Relaxed structures: GaAs/In0.5Al0.25Ga0.25As0.25P0.75 on GaAs(001)

Each layer is strained to the substrate's lattice, and an alloy is one quasirandom cell.

A superlattice of the two layers (Al7As30Ga31In10P18), relaxed in r2SCAN:
96
Lattice="7.9917 0 0 0 7.9917 0 0 0 34.2731" pbc="T T T"
Ga 7.98 4.008 0.659
Ga 4.005 4.052 0.669
Ga 3.993 7.935 0.677
Ga 7.99 7.976 0.65
As 1.994 4.002 2.074
As 5.995 4.019 2.098
As 1.99 7.984 2.082
As 5.999 7.965 2.09
Ga 2 2 3.492
Ga 5.991 1.996 3.488
Ga 1.989 5.99 3.507
Ga 6.001 5.994 3.535
As 3.996 1.997 4.918
As 7.991 1.998 4.917
As 0.006 5.992 4.946
As 3.989 5.993 4.93
Ga 3.994 0.001 6.345
Ga 3.994 3.993 6.348
Ga 0.002 0.005 6.352
Ga 0.001 3.989 6.354
As 2.001 0.002 7.772
As 5.991 0.001 7.768
As 2 3.992 7.776
As 5.992 3.994 7.772
Ga 2.001 1.995 9.196
Ga 5.991 1.996 9.194
Ga 2.001 5.995 9.196
Ga 5.991 5.995 9.194
As 0 1.99 10.608
As 3.996 1.997 10.62
As 3.997 5.993 10.626
As 7.991 6 10.613
Ga 3.999 0.004 12.047
Ga 7.99 0.003 12.045
Ga 0.003 3.992 12.016
Ga 3.995 3.991 12.048
As 6.012 3.985 13.446
As 1.998 0.004 13.465
As 5.995 0.011 13.476
As 1.981 3.991 13.455
Ga 1.981 2.001 14.892
Ga 6.015 2.015 14.908
Ga 1.986 5.99 14.874
Ga 6.008 5.979 14.859
As 3.989 2.071 16.287
As 4.006 5.928 16.252
As 7.983 6.015 16.306
As 0.012 1.982 16.362
Ga 0.029 4.026 17.726
Ga 3.968 4.015 17.75
In 4.02 7.981 17.843
Al 7.984 7.965 17.801
As 6.007 3.999 19.149
P 1.987 4.084 19.078
P 1.881 7.893 19.206
P 6.131 7.989 19.283
In 1.917 2.033 20.582
Al 6.078 1.993 20.583
Ga 1.956 5.951 20.556
Al 6.023 5.998 20.589
P 3.987 5.991 21.83
P 7.987 5.889 21.948
As 4.104 1.986 21.977
P 7.877 2.101 22.101
In 4.028 4.078 23.491
Ga 7.952 4.05 23.455
In 4.027 7.895 23.502
In 7.958 7.94 23.465
P 1.877 4.031 24.838
P 6.112 4.133 24.959
P 1.987 7.965 24.961
P 6.005 7.859 25.085
In 1.945 2.037 26.389
In 6.04 2.038 26.408
In 1.95 5.962 26.483
Al 6.036 5.955 26.482
P 4.098 5.886 27.853
As 3.984 2.112 27.973
P 7.881 6.002 27.982
As 0.008 1.989 28.116
Ga 0.007 4.091 29.388
Ga 3.991 4.089 29.379
In 4.037 7.917 29.379
Al 7.962 7.897 29.427
P 1.998 4.141 30.697
As 5.997 4.024 30.827
P 1.912 7.849 30.765
P 6.093 7.964 30.893
In 1.945 2.015 32.098
Al 6.053 1.966 32.191
Ga 1.984 5.981 32.205
Al 6.008 6.023 32.26
As 4.069 1.992 33.601
P 7.918 2.004 33.633
P 0.011 5.983 33.58
P 3.984 5.999 33.553
